Relaxed surfaces of Ti2ON2 (P1)

Miller indices refer to the conventional cell with roughly a = 8.1 Å, b = 8.1 Å, c = 8.2 Å, alpha = 109.6°, beta = 109.4°, gamma = 109.3°. A slab's termination, or an adsorbate's site, needn't be the most stable one. Unless it was free, the lattice is the bulk crystal's, which may come from another functional.

A (11-3) slab (64 N, 32 O and 64 Ti atoms), relaxed in r2SCAN with the first 74 atoms held:
160
Lattice="13.3171 0 0 6.6463 11.5582 0 0 0 24.8703" pbc="T T F"
O 13.636 4.047 10.348
N 9.886 9.373 10.344
N 16.335 9.934 10.325
N 8.458 0.78 10.52
O 2.985 3.959 10.475
O 8.461 7.09 10.522
N 11.526 0.825 10.613
N 1.478 1.267 10.602
N 6.884 9.755 10.573
Ti 13.042 2.132 10.8
Ti 16.385 7.975 10.786
Ti 11.615 10.333 10.8
Ti 11.835 5.15 10.859
Ti 18.271 10.355 10.859
Ti 8.575 10.808 10.862
Ti 9.955 1.935 11.002
Ti 13.319 7.709 11.008
Ti 6.551 7.873 11.018
Ti 3.262 1.925 11.085
Ti 14.622 10.502 11.216
Ti 6.891 1.764 11.269
Ti 8.3 5.214 11.33
Ti 14.958 5.246 11.298
Ti 10.238 7.654 11.256
Ti 4.731 4.827 11.366
O 5.122 2.802 11.511
O 8.426 3.265 11.494
N 6.37 5.823 11.503
N 3.663 0.105 11.605
O 11.488 3.264 11.624
N 18.126 8.471 11.638
N 10.212 5.643 11.765
N 16.685 6.195 11.784
N 12.942 11.536 11.794
O 11.758 8.729 12.044
N 13.223 6.027 12.052
O 14.829 8.641 12.073
N 13.361 1.88 12.81
N 8.128 10.713 12.797
N 18.377 10.847 12.798
N 3.031 2.23 13.049
N 9.9 1.669 13.067
O 6.979 7.901 13.071
N 15.118 4.634 13.243
O 9.646 7.813 13.198
O 15.121 10.944 13.246
N 6.898 2.05 13.297
N 4.869 4.679 13.337
N 8.138 5.121 13.325
Ti 3.082 0.271 13.51
Ti 11.629 2.629 13.523
Ti 6.386 5.986 13.523
Ti 4.968 2.65 13.582
Ti 8.589 3.104 13.585
Ti 5.178 9.004 13.583
Ti 0.016 0.005 13.731
Ti 6.565 0.169 13.741
Ti 16.616 5.789 13.725
Ti 9.922 5.778 13.809
Ti 14.636 2.798 13.94
Ti 13.551 5.618 13.993
Ti 8.301 9.099 14.022
Ti 16.898 11.508 13.98
Ti 11.392 8.681 14.09
Ti 14.96 9.068 14.054
O 11.782 6.656 14.235
O 15.086 7.119 14.217
N 13.03 9.677 14.227
N 10.324 3.959 14.329
O 4.831 7.118 14.347
N 4.823 0.767 14.361
N 12.956 3.832 14.517
N 16.872 9.497 14.489
N 10.028 10.049 14.507
N 5.045 2.983 7.348
N 8.253 3.057 7.391
N 6.573 5.804 7.375
N 9.792 6.008 7.631
O 6.816 0.119 7.69
N 3.244 5.608 7.666
N 13.465 5.866 7.743
N 8.432 8.579 7.837
N 11.583 8.618 7.796
N 14.797 8.903 7.752
O 9.679 0.048 7.892
O 15.052 3.226 7.898
Ti 6.636 3.894 8.021
Ti 11.6 6.527 8.17
Ti 15.204 6.932 8.165
Ti 13.106 9.798 8.155
Ti 5.331 1.345 8.304
Ti 9.574 4.21 8.299
Ti 4.95 6.338 8.284
Ti 8.009 6.715 8.295
Ti 8.335 1.408 8.445
Ti 3.555 3.773 8.371
Ti 13.33 4.131 8.433
Ti 10.002 9.51 8.385
Ti 16.408 9.693 8.426
O 18.5 10.435 8.614
O 8.447 11.062 8.63
Ti 11.337 0.947 8.712
Ti 1.689 1.401 8.702
N 12.959 1.942 8.705
Ti 6.882 9.432 8.659
N 16.954 7.849 8.922
N 11.502 4.599 8.981
O 11.398 10.967 8.97
N 3.549 1.773 9.105
N 10.055 2.35 9.1
N 6.276 7.711 9.118
N 6.606 2.212 9.337
O 5.112 4.786 9.337
O 8.143 4.823 9.356
N 14.766 6.85 10.081
N 11.713 7.021 10.089
N 13.354 9.573 10.085
O 1.528 0.897 14.81
O 11.814 1.039 14.794
N 6.544 9.883 14.789
N 5.122 3.092 15.523
N 8.146 3.062 15.507
N 6.648 5.74 15.51
N 3.223 5.542 15.746
N 9.717 6.127 15.748
O 9.636 0.086 15.802
O 7.002 0.171 15.758
O 15.139 3.227 15.865
N 8.501 8.546 15.939
N 13.659 5.902 16.126
Ti 15.324 6.929 16.143
N 11.496 8.48 16.123
N 14.764 9.103 16.114
Ti 13.029 9.895 16.114
Ti 11.584 6.465 16.159
Ti 13.159 3.937 16.421
Ti 9.763 4.149 16.363
Ti 4.947 6.531 16.38
Ti 16.729 9.606 16.413
Ti 9.963 9.836 16.355
Ti 5.203 1.264 16.475
Ti 8.362 1.536 16.542
Ti 3.705 3.704 16.543
Ti 7.86 6.621 16.553
Ti 11.488 1.021 16.738
Ti 1.666 1.33 16.7
Ti 6.667 3.863 16.717
Ti 6.916 9.488 16.651
N 11.529 4.664 16.991
N 16.903 7.858 16.973
O 11.484 10.917 16.96
N 13.182 1.943 17.102
O 18.335 10.638 17.083
O 8.388 10.931 17.065
N 3.485 1.882 17.24
N 10.073 2.193 17.189
N 6.394 7.778 17.208
N 6.703 2.119 17.465
O 5.022 4.834 17.454
O 8.19 4.904 17.462

A (111) slab (64 N, 32 O and 64 Ti atoms), relaxed in r2SCAN with the first 74 atoms held:
160
Lattice="13.3171 0 0 6.6392 11.5564 0 0 0 24.9011" pbc="T T F"
N 13.523 3.575 10.357
N 6.669 4.09 10.358
O 16.267 9.451 10.374
N 1.45 1.159 10.518
N 8.103 6.377 10.518
O 13.601 9.541 10.5
O 8.443 0.659 10.586
N 11.699 1.113 10.643
N 9.657 3.749 10.609
Ti 7.944 2.719 10.846
Ti 11.593 3.106 10.827
Ti 4.937 3.168 10.826
Ti 13.516 5.581 10.763
Ti 18.013 8.321 10.895
Ti 16.859 11.335 10.872
Ti 9.887 5.701 10.976
Ti 16.58 5.776 11.014
Ti 19.94 11.551 11.007
Ti 13.172 11.486 11.158
Ti 3.05 0.114 11.332
Ti 1.897 2.951 11.253
Ti 6.351 5.901 11.267
Ti 8.265 8.226 11.272
Ti 14.923 8.246 11.312
Ti 11.8 8.691 11.369
N 10.177 7.673 11.531
O 8.133 10.235 11.53
N 11.431 10.702 11.515
N 6.264 1.83 11.629
O 18.38 10.233 11.623
O 11.747 5.007 11.661
N 3.632 1.965 11.811
N 13.187 7.274 11.797
N 6.335 7.86 11.788
N 16.65 7.471 12.044
O 4.796 4.747 12.059
O 15.051 4.869 12.104
N 9.869 0.064 12.798
N 11.495 2.66 12.821
N 8.426 2.763 12.81
N 13.33 0.237 13.082
O 9.611 5.598 13.098
N 13.506 11.278 13.08
N 14.763 2.523 13.242
O 6.944 5.688 13.223
N 14.749 8.862 13.242
O 8.426 8.362 13.31
N 9.639 11.451 13.333
N 11.682 8.816 13.367
Ti 6.859 1.728 13.487
Ti 11.356 4.467 13.618
Ti 10.203 7.481 13.596
Ti 7.927 10.422 13.57
Ti 11.575 10.808 13.551
Ti 18.237 10.871 13.55
Ti 3.23 1.848 13.7
Ti 9.924 1.923 13.738
Ti 13.284 7.697 13.731
Ti 6.515 7.633 13.882
Ti 13.011 2.047 13.991
Ti 8.266 4.392 14.036
Ti 14.925 4.372 13.996
Ti 15.197 10.654 13.977
Ti 5.143 4.838 14.092
Ti 16.35 7.817 14.056
N 4.774 6.849 14.239
N 3.52 3.819 14.254
O 11.723 6.38 14.347
O 14.793 6.382 14.254
O 5.09 1.153 14.385
N 6.247 9.533 14.352
N 6.531 3.421 14.521
N 12.995 4.006 14.511
N 16.931 9.667 14.535
N 11.497 10.519 7.339
N 9.974 7.691 7.411
N 8.282 10.407 7.383
O 3.101 1.836 7.685
N 6.732 7.492 7.681
N 13.337 7.848 7.681
O 15.101 4.578 7.764
N 4.954 4.893 7.803
N 8.115 4.912 7.845
N 16.424 7.636 7.772
N 14.823 10.278 7.848
O 13.607 1.875 7.905
Ti 9.928 9.593 8.023
Ti 3.467 3.676 8.195
Ti 14.68 6.606 8.156
Ti 4.947 6.907 8.163
Ti 4.566 0.595 8.307
Ti 11.582 7.151 8.295
Ti 6.998 9.321 8.307
Ti 6.575 3.988 8.401
Ti 8.512 6.74 8.353
Ti 16.424 9.457 8.412
Ti 13.009 9.759 8.352
Ti 1.571 0.514 8.466
Ti 13.324 3.732 8.514
Ti 8.182 0.482 8.681
Ti 11.868 1.01 8.726
O 8.107 2.449 8.687
N 11.43 3.072 8.695
Ti 9.691 4.004 8.703
N 16.938 11.522 8.725
N 12.952 5.639 8.945
O 5.136 2.545 8.965
O 18.38 8.89 9.035
N 6.358 0.163 9.109
N 10.313 5.774 9.13
N 6.507 11.118 9.122
N 9.926 11.285 9.321
O 8.407 8.718 9.392
O 11.446 8.7 9.35
N 3.197 3.93 10.085
N 4.831 6.489 10.094
N 15.109 6.638 10.087
O 11.423 0.895 14.804
O 8.39 1.055 14.819
N 10.016 3.617 14.78
N 9.881 7.763 15.491
N 8.405 10.432 15.516
N 11.41 10.427 15.559
O 2.949 1.764 15.772
N 6.814 7.367 15.767
N 13.321 7.947 15.762
O 13.621 1.894 15.868
N 8.04 4.977 15.909
N 14.755 10.24 15.905
N 5.029 5.018 16.148
N 16.229 7.587 16.149
Ti 3.573 3.583 16.153
O 15.174 4.369 16.184
Ti 14.501 6.605 16.165
Ti 4.924 6.981 16.154
Ti 6.809 9.405 16.343
Ti 6.665 3.665 16.368
Ti 11.593 6.931 16.434
Ti 16.623 9.63 16.386
Ti 4.682 0.658 16.517
Ti 13.024 3.807 16.477
Ti 1.551 0.403 16.552
Ti 8.674 6.863 16.551
Ti 12.851 9.818 16.565
Ti 8.245 0.507 16.669
Ti 11.724 0.935 16.746
Ti 9.706 3.941 16.696
Ti 9.89 9.628 16.726
O 5.068 2.593 16.962
N 13.004 5.627 16.99
O 18.338 8.849 16.966
O 8.174 2.626 17.07
N 11.457 2.905 17.086
N 16.72 11.535 17.117
N 10.143 5.729 17.213
N 6.494 11.257 17.17
N 6.398 0.071 17.268
O 8.347 8.592 17.451
O 11.502 8.628 17.462
N 9.837 11.373 17.496

A (-311) slab (64 N, 32 O and 64 Ti atoms), relaxed in r2SCAN with the first 74 atoms held:
160
Lattice="13.3328 0 0 -6.6728 11.5593 0 0 0 24.8569" pbc="T T F"
O 7.052 7.93 10.346
N 9.752 2 10.355
O 0.118 7.356 10.375
N 7.06 1.901 10.512
N 1.573 5.088 10.511
N 3.141 7.717 10.642
O -5.09 10.279 10.554
N 5.177 10.329 10.632
O 1.917 10.775 10.608
Ti 6.994 5.885 10.836
Ti 4.986 8.336 10.82
Ti -1.573 8.36 10.848
Ti 1.436 8.838 10.829
Ti 11.456 3.007 10.861
Ti 0.023 0.006 10.994
Ti 6.674 0.024 11.027
Ti 10.398 0.15 10.954
Ti 9.977 5.733 11.079
Ti 3.44 5.835 11.164
Ti 5.376 2.701 11.315
Ti 1.722 3.207 11.25
Ti 8.454 3.225 11.26
Ti -0.107 5.526 11.336
Ti -4.654 8.445 11.31
Ti -3.579 11.457 11.311
N 4.926 0.72 11.547
N 1.662 1.178 11.543
O 3.678 3.78 11.513
N 5.238 6.471 11.627
N -0.257 9.608 11.638
N 11.936 1.23 11.654
N -0.167 3.605 11.812
N 6.689 4.175 11.805
O -2.947 9.473 11.79
N 10.127 4.001 12.067
N 8.518 6.597 12.066
O -1.73 6.728 12.056
N 1.939 8.679 12.79
O 5.004 8.794 12.834
N 3.343 11.408 12.815
O 7.064 0.225 13.066
N 3.091 5.855 13.075
O 6.789 11.211 13.095
N 0.399 5.756 13.232
N -5.088 8.943 13.23
O 8.255 2.574 13.274
O 1.928 3.071 13.328
N 3.153 0.013 13.362
N 5.189 2.624 13.352
Ti 4.998 0.632 13.54
Ti 1.448 1.134 13.549
Ti 11.772 0.656 13.568
Ti 4.795 6.862 13.581
Ti 0.333 9.74 13.556
Ti 0.013 3.879 13.747
Ti 6.695 3.861 13.714
Ti 3.737 4.005 13.674
Ti 3.316 9.588 13.799
Ti -3.221 9.69 13.884
Ti 8.691 0.741 14.03
Ti 9.765 3.752 14.031
Ti -1.285 6.556 14.034
Ti 1.793 7.08 13.98
Ti 8.394 7.062 13.97
Ti 6.565 9.381 14.056
O -2.983 7.636 14.233
N -1.735 4.575 14.267
N 8.334 5.033 14.263
N -1.423 10.326 14.347
N -0.245 1.904 14.358
N 5.275 5.085 14.374
O 10.398 1.769 14.509
N 6.505 7.46 14.532
N 0.027 8.03 14.525
N 1.792 1.043 7.325
O 4.991 0.965 7.427
N 3.469 3.779 7.401
N -3.459 9.675 7.628
O 6.766 3.643 7.651
O 0.293 4.004 7.654
N 9.91 3.931 7.812
N -1.485 6.548 7.792
O 8.458 6.828 7.771
N 8.31 1.182 7.861
O 1.569 6.482 7.946
N 6.982 9.545 7.877
Ti 3.334 1.878 8.07
Ti -1.64 4.488 8.201
Ti 8.087 4.976 8.211
Ti -2.934 7.907 8.247
Ti 0.477 2.119 8.295
Ti 5.065 4.326 8.315
Ti -2.041 10.787 8.309
Ti -4.927 10.906 8.349
Ti 2.039 4.606 8.443
Ti -0.029 7.499 8.426
Ti 6.857 7.798 8.441
Ti 6.622 1.614 8.498
Ti 10.001 2.084 8.455
O 3.767 11.446 8.622
Ti 3.089 7.574 8.743
N 1.679 8.973 8.693
Ti 5.405 10.422 8.701
Ti 1.719 10.93 8.687
N 4.854 8.325 8.758
N -1.451 2.6 8.918
N 6.397 5.77 8.97
N -1.373 8.908 8.974
N -0.002 0.32 9.111
O 3.729 5.639 9.11
N -0.144 11.28 9.1
N 3.383 0.16 9.322
N 1.906 2.758 9.323
O 4.921 2.838 9.373
N 8.61 4.819 10.052
O -1.691 4.959 10.077
N -3.351 7.539 10.09
N 3.483 7.873 14.778
N 1.851 10.422 14.764
O 4.921 10.604 14.779
O 5.003 1.043 15.516
N 1.946 1.051 15.512
N 3.378 3.652 15.499
O 0.385 4.101 15.719
O 6.851 3.51 15.767
N -3.588 9.657 15.757
N 8.249 1.249 15.855
O 1.575 6.44 15.921
N 7.063 9.582 15.905
N -1.428 6.397 16.128
N 9.727 3.893 16.176
Ti -1.637 4.463 16.165
Ti 8.111 4.984 16.154
O 8.707 6.95 16.21
Ti -2.886 7.904 16.215
Ti 10.256 1.873 16.442
Ti 0.356 2.016 16.44
Ti 5.166 4.54 16.418
Ti 0.108 7.847 16.425
Ti 6.523 7.672 16.466
Ti -1.884 10.657 16.475
Ti 6.425 1.569 16.572
Ti 2.148 4.534 16.55
Ti -4.892 11.055 16.567
Ti 3.203 7.634 16.69
Ti 5.434 10.454 16.655
Ti 1.717 10.872 16.665
Ti 3.341 1.902 16.779
O 10.262 0 17.045
N -1.49 2.631 16.951
N 6.475 5.786 16.991
N -1.428 8.84 17.038
N 4.944 8.537 17.109
N 1.753 8.824 17.051
N 0.035 0.215 17.217
O 3.628 5.683 17.177
N -0.047 11.396 17.253
O 5.086 2.814 17.408
N 3.4 0.072 17.47
N 1.869 2.892 17.496

A (1-31) slab (64 N, 32 O and 64 Ti atoms), relaxed in r2SCAN with the first 74 atoms held:
160
Lattice="13.3278 0 0 6.6683 11.5596 0 0 0 24.8606" pbc="T T F"
N 6.628 0.281 10.345
N 6.838 11.251 10.34
N 16.258 5.6 10.351
N 8.095 2.548 10.538
N 13.561 5.716 10.503
N 8.077 8.882 10.506
N 15.076 8.396 10.618
N 18.345 8.865 10.625
O 16.344 11.44 10.612
Ti 4.614 4.629 10.836
Ti 16.854 7.534 10.848
Ti 14.629 10.368 10.832
Ti 18.272 10.829 10.846
Ti 13.449 1.63 10.853
Ti 11.618 10.921 10.914
Ti 3.228 1.761 11.114
Ti 9.903 1.944 11.144
Ti 6.656 7.685 11.138
Ti 13.337 7.704 11.106
Ti 9.576 7.789 11.202
Ti 8.311 4.412 11.268
Ti 14.972 4.466 11.31
Ti 11.899 4.927 11.329
Ti 8.513 10.716 11.302
Ti 6.35 1.999 11.375
N 10.205 3.82 11.502
N 8.16 6.452 11.533
N 11.757 1.177 11.648
O 5.107 6.366 11.597
O 11.417 6.891 11.557
N 12.922 9.569 11.632
O 13.197 3.461 11.774
O 6.291 4.013 11.8
O 10.238 9.657 11.79
N 4.742 0.923 12.069
N 1.681 1.05 12.05
N 3.335 3.645 12.068
N 16.552 7.786 12.823
O 18.15 10.437 12.807
O 15.094 10.535 12.792
N 9.6 1.746 13.072
N 13.509 7.397 13.061
N 6.638 7.986 13.066
N 6.904 1.862 13.224
N 14.748 5.027 13.227
N 8.419 4.541 13.339
N 11.688 5.01 13.345
O 9.687 7.586 13.333
N 8.106 10.253 13.259
Ti 11.284 0.775 13.556
Ti 10.196 3.68 13.569
Ti 7.971 6.513 13.553
Ti 11.614 6.974 13.567
Ti 4.96 7.066 13.635
Ti 13.459 9.335 13.574
Ti 6.679 3.849 13.826
Ti 16.567 9.466 13.835
Ti 13.326 3.831 13.859
Ti 2.919 3.935 13.923
Ti 9.914 9.649 13.865
Ti 1.653 0.557 13.989
Ti 8.315 0.611 14.031
Ti 15.183 6.861 14.023
Ti 5.241 1.072 14.05
Ti 6.36 9.704 14.096
N 10.215 11.525 14.223
O 11.777 2.512 14.318
N 1.503 2.598 14.254
O 4.759 3.036 14.278
N 6.264 5.715 14.353
N 11.767 8.882 14.369
O 12.961 0.159 14.521
O 3.581 5.803 14.511
O 13.208 11.166 14.495
N 9.962 3.891 7.406
O 8.287 6.642 7.446
O 11.492 6.704 7.435
N 6.741 3.627 7.643
N 13.315 4.028 7.677
N 9.712 9.499 7.657
N 1.736 0.788 7.768
N 4.951 1.097 7.841
O 3.119 3.757 7.819
N 8.111 1.09 7.868
N 14.814 6.438 7.918
N 6.818 9.608 7.87
Ti 14.591 2.696 8.218
Ti 4.966 3.095 8.197
Ti 9.923 5.626 8.156
Ti 10.112 11.403 8.175
Ti 11.619 3.305 8.33
Ti 6.949 5.426 8.313
Ti 11.158 8.404 8.324
Ti 6.547 0.12 8.432
Ti 8.508 2.988 8.418
Ti 8.265 8.407 8.406
Ti 6.817 11.47 8.402
Ti 16.473 5.678 8.462
Ti 13.038 5.842 8.508
Ti 9.503 0.104 8.657
N 16.941 7.706 8.69
Ti 14.994 8.233 8.686
Ti 5.265 8.763 8.724
N 14.82 10.212 8.743
O 17.978 10.8 8.725
N 12.942 1.834 8.974
N 5.09 5.04 9.019
O 11.789 10.238 8.966
O 10.258 1.92 9.134
O 6.466 7.303 9.119
O 12.983 7.911 9.148
N 8.39 4.867 9.344
N 11.397 4.837 9.371
N 9.98 7.492 9.39
N 3.195 0.096 10.107
O 4.827 2.695 10.115
O 1.784 2.849 10.082
N 18.066 8.629 14.815
N 15.032 8.76 14.799
N 16.687 11.329 14.805
O 8.466 6.615 15.509
O 11.46 6.595 15.536
N 9.976 3.984 15.579
N 6.845 3.531 15.764
N 13.306 4.149 15.759
N 9.597 9.476 15.755
N 8.051 1.143 15.926
N 6.934 9.591 15.898
N 14.822 6.361 15.991
Ti 10.218 11.379 16.147
N 1.808 0.613 16.171
N 5.038 1.215 16.176
Ti 14.623 2.64 16.164
Ti 4.974 3.159 16.177
O 2.914 3.669 16.22
Ti 13.158 0.059 16.434
Ti 6.757 5.421 16.442
Ti 11.257 8.534 16.417
Ti 13.386 11.334 16.437
Ti 11.664 3.237 16.509
Ti 16.718 5.921 16.472
Ti 9.591 0.114 16.627
Ti 8.673 3.09 16.577
Ti 12.861 5.936 16.587
Ti 8.331 8.141 16.562
Ti 14.955 8.272 16.653
Ti 5.254 8.778 16.672
Ti 9.899 5.656 16.856
N 12.967 1.817 16.972
N 5.025 4.967 17.03
O 11.773 10.292 16.982
N 16.812 7.697 17.07
N 14.855 10.377 17.099
O 18.216 10.644 17.121
O 10.112 1.911 17.242
O 6.559 7.449 17.189
O 13.082 7.809 17.179
N 8.362 4.751 17.509
N 9.888 7.595 17.473
N 11.593 4.873 17.554
